Relaxed surfaces of ZrSb2 (Pnma)

Miller indices refer to the conventional cell with roughly a = 7.5 Å, b = 4.0 Å, c = 9.7 Å. A slab's termination, or an adsorbate's site, needn't be the most stable one. Unless it was free, the lattice is the bulk crystal's, which may come from another functional.

A (210) slab with H added as an adsorbate (1 H, 32 Sb and 16 Zr atoms), relaxed in r2SCAN with the first 24 atoms held:
49
Lattice="9.6777 0 0 0 10.9908 0 0 0 24.4641" pbc="T T F"
Sb 9.252 3.615 6.576
Sb 3.27 3.933 6.58
Sb 5.265 9.111 6.576
Sb 1.568 9.428 6.58
Sb 4.444 0.915 6.662
Zr 1.521 1.473 6.695
Sb 0.395 6.41 6.662
Zr 3.318 6.969 6.695
Sb 8.236 0.695 7.2
Sb 6.281 6.191 7.2
Zr 6.465 3.147 7.63
Zr 8.052 8.642 7.63
Zr 1.502 4.463 9.008
Zr 3.337 9.959 9.008
Sb 5.269 1.135 9.514
Sb 1.451 1.418 9.497
Sb 9.247 6.631 9.514
Sb 3.388 6.913 9.497
Sb 4.351 3.937 9.581
Sb 0.487 9.432 9.581
Sb 8.266 3.643 9.922
Sb 6.25 9.139 9.922
Zr 8.15 0.584 10.195
Zr 6.367 6.08 10.195
Zr 3.314 1.935 11.786
Zr 1.523 7.437 11.777
Sb 1.394 4.371 12.021
Sb 3.435 9.866 12.04
Sb 5.315 4.095 12.362
Sb 4.414 6.898 12.438
Sb 9.204 9.588 12.382
Sb 6.279 1.111 12.461
Sb 0.427 1.398 12.454
Sb 8.227 6.596 12.468
Zr 8.155 3.56 12.965
Zr 6.36 9.059 12.951
Zr 3.17 4.914 14.322
Zr 1.658 10.388 14.333
Sb 3.481 1.833 14.8
Sb 1.406 7.347 14.78
Zr 6.412 0.976 15.266
Sb 9.325 1.596 15.325
Zr 8.137 6.525 15.272
Sb 5.235 7.165 15.263
Sb 0.422 4.381 15.382
Sb 8.17 9.545 15.378
Sb 4.416 9.887 15.415
H 4.845 4.399 15.451
Sb 6.645 3.957 15.609

A (210) slab with H added as an adsorbate (1 H, 32 Sb and 16 Zr atoms), relaxed in r2SCAN with the first 24 atoms held:
49
Lattice="9.6777 0 0 0 10.9908 0 0 0 24.4641" pbc="T T F"
Sb 9.252 3.615 6.576
Sb 3.27 3.933 6.58
Sb 5.265 9.111 6.576
Sb 1.568 9.428 6.58
Sb 4.444 0.915 6.662
Zr 1.521 1.473 6.695
Sb 0.395 6.41 6.662
Zr 3.318 6.969 6.695
Sb 8.236 0.695 7.2
Sb 6.281 6.191 7.2
Zr 6.465 3.147 7.63
Zr 8.052 8.642 7.63
Zr 1.502 4.463 9.008
Zr 3.337 9.959 9.008
Sb 5.269 1.135 9.514
Sb 1.451 1.418 9.497
Sb 9.247 6.631 9.514
Sb 3.388 6.913 9.497
Sb 4.351 3.937 9.581
Sb 0.487 9.432 9.581
Sb 8.266 3.643 9.922
Sb 6.25 9.139 9.922
Zr 8.15 0.584 10.195
Zr 6.367 6.08 10.195
Zr 3.301 1.954 11.765
Zr 1.518 7.446 11.775
Sb 1.392 4.38 12.045
Sb 3.406 9.882 12.052
Sb 5.311 4.094 12.38
Sb 4.396 6.898 12.446
Sb 9.183 9.593 12.392
Sb 6.279 1.118 12.48
Sb 0.424 1.399 12.458
Sb 8.223 6.614 12.464
Zr 6.336 9.071 12.941
Zr 8.156 3.557 12.98
Zr 3.188 4.877 14.332
Zr 1.619 10.383 14.336
Sb 3.371 1.848 14.761
Sb 1.409 7.324 14.773
Sb 9.275 1.62 15.274
Sb 6.377 4.161 15.345
Zr 8.132 6.572 15.271
Sb 5.199 7.124 15.299
Zr 6.356 1.099 15.361
Sb 0.401 4.419 15.436
Sb 8.082 9.599 15.355
Sb 4.392 9.909 15.362
H 7.407 1.583 16.872

A (210) slab with N added as an adsorbate (1 N, 32 Sb and 16 Zr atoms), relaxed in r2SCAN with the first 24 atoms held:
49
Lattice="9.6777 0 0 0 10.9908 0 0 0 24.4641" pbc="T T F"
Sb 9.252 3.615 6.576
Sb 3.27 3.933 6.58
Sb 5.265 9.111 6.576
Sb 1.568 9.428 6.58
Sb 4.444 0.915 6.662
Zr 1.521 1.473 6.695
Sb 0.395 6.41 6.662
Zr 3.318 6.969 6.695
Sb 8.236 0.695 7.2
Sb 6.281 6.191 7.2
Zr 6.465 3.147 7.63
Zr 8.052 8.642 7.63
Zr 1.502 4.463 9.008
Zr 3.337 9.959 9.008
Sb 5.269 1.135 9.514
Sb 1.451 1.418 9.497
Sb 9.247 6.631 9.514
Sb 3.388 6.913 9.497
Sb 4.351 3.937 9.581
Sb 0.487 9.432 9.581
Sb 8.266 3.643 9.922
Sb 6.25 9.139 9.922
Zr 8.15 0.584 10.195
Zr 6.367 6.08 10.195
Zr 3.298 1.948 11.785
Zr 1.533 7.456 11.755
Sb 3.433 9.873 12.04
Sb 1.4 4.405 12.071
Sb 6.224 1.039 12.386
Sb 5.354 4.089 12.377
Sb 4.43 6.886 12.423
Sb 9.196 9.615 12.372
Sb 0.42 1.45 12.495
Sb 8.253 6.626 12.493
Zr 6.346 9.05 12.975
Zr 8.185 3.611 13.197
Zr 3.242 4.933 14.34
Zr 1.62 10.391 14.321
Sb 1.505 7.403 14.735
Sb 3.384 1.852 14.83
N 7.653 2.554 15.03
Zr 6.3 1.036 15.159
Zr 8.229 6.719 15.302
Sb 5.237 7.171 15.293
Sb 8.15 9.722 15.389
Sb 0.018 1.889 15.507
Sb 4.31 9.858 15.523
Sb 0.605 4.68 15.637
Sb 6.479 4.406 15.7

A (210) slab with N added as an adsorbate (1 N, 32 Sb and 16 Zr atoms), relaxed in r2SCAN with the first 24 atoms held:
49
Lattice="9.6777 0 0 0 10.9908 0 0 0 24.4641" pbc="T T F"
Sb 9.252 3.615 6.576
Sb 3.27 3.933 6.58
Sb 5.265 9.111 6.576
Sb 1.568 9.428 6.58
Sb 4.444 0.915 6.662
Zr 1.521 1.473 6.695
Sb 0.395 6.41 6.662
Zr 3.318 6.969 6.695
Sb 8.236 0.695 7.2
Sb 6.281 6.191 7.2
Zr 6.465 3.147 7.63
Zr 8.052 8.642 7.63
Zr 1.502 4.463 9.008
Zr 3.337 9.959 9.008
Sb 5.269 1.135 9.514
Sb 1.451 1.418 9.497
Sb 9.247 6.631 9.514
Sb 3.388 6.913 9.497
Sb 4.351 3.937 9.581
Sb 0.487 9.432 9.581
Sb 8.266 3.643 9.922
Sb 6.25 9.139 9.922
Zr 8.15 0.584 10.195
Zr 6.367 6.08 10.195
Zr 3.312 1.942 11.781
Zr 1.533 7.435 11.784
Sb 1.377 4.356 11.984
Sb 3.443 9.866 12.027
Sb 5.327 4.107 12.377
Sb 4.441 6.896 12.436
Sb 9.204 9.588 12.384
Sb 6.28 1.102 12.472
Sb 0.425 1.401 12.462
Sb 8.215 6.596 12.469
Zr 6.362 9.037 12.934
Zr 8.157 3.577 12.983
Zr 1.676 10.376 14.333
Zr 3.189 4.942 14.364
Sb 3.514 1.802 14.806
Sb 1.509 7.401 14.796
Zr 6.426 1.041 15.28
Zr 8.293 6.533 15.292
Sb 9.332 1.598 15.351
Sb 0.448 4.339 15.373
Sb 8.149 9.55 15.369
N 4.772 5.034 15.54
Sb 5.416 7.108 15.455
Sb 4.376 9.963 15.516
Sb 6.676 4.062 15.691

A (210) slab (32 Sb and 16 Zr atoms), relaxed in r2SCAN with the first 24 atoms held:
48
Lattice="9.6777 0 0 0 10.9908 0 0 0 24.4641" pbc="T T F"
Sb 9.252 3.615 6.576
Sb 3.27 3.933 6.58
Sb 5.265 9.111 6.576
Sb 1.568 9.428 6.58
Sb 4.444 0.915 6.662
Zr 1.521 1.473 6.695
Sb 0.395 6.41 6.662
Zr 3.318 6.969 6.695
Sb 8.236 0.695 7.2
Sb 6.281 6.191 7.2
Zr 6.465 3.147 7.63
Zr 8.052 8.642 7.63
Zr 1.502 4.463 9.008
Zr 3.337 9.959 9.008
Sb 5.269 1.135 9.514
Sb 1.451 1.418 9.497
Sb 9.247 6.631 9.514
Sb 3.388 6.913 9.497
Sb 4.351 3.937 9.581
Sb 0.487 9.432 9.581
Sb 8.266 3.643 9.922
Sb 6.25 9.139 9.922
Zr 8.15 0.584 10.195
Zr 6.367 6.08 10.195
Zr 3.311 1.944 11.773
Zr 1.528 7.442 11.775
Sb 1.415 4.382 12.044
Sb 3.424 9.877 12.044
Sb 5.323 4.089 12.384
Sb 9.191 9.586 12.382
Sb 6.291 1.108 12.465
Sb 0.432 1.395 12.451
Sb 8.225 6.605 12.463
Sb 4.406 6.89 12.453
Zr 8.171 3.56 12.95
Zr 6.344 9.054 12.951
Zr 3.208 4.877 14.335
Zr 1.63 10.374 14.333
Sb 3.403 1.834 14.77
Sb 1.432 7.333 14.771
Zr 6.367 1.045 15.268
Sb 9.287 1.614 15.309
Zr 8.148 6.541 15.266
Sb 5.224 7.106 15.309
Sb 6.403 4.075 15.378
Sb 0.42 4.397 15.372
Sb 8.121 9.572 15.373
Sb 4.413 9.892 15.384
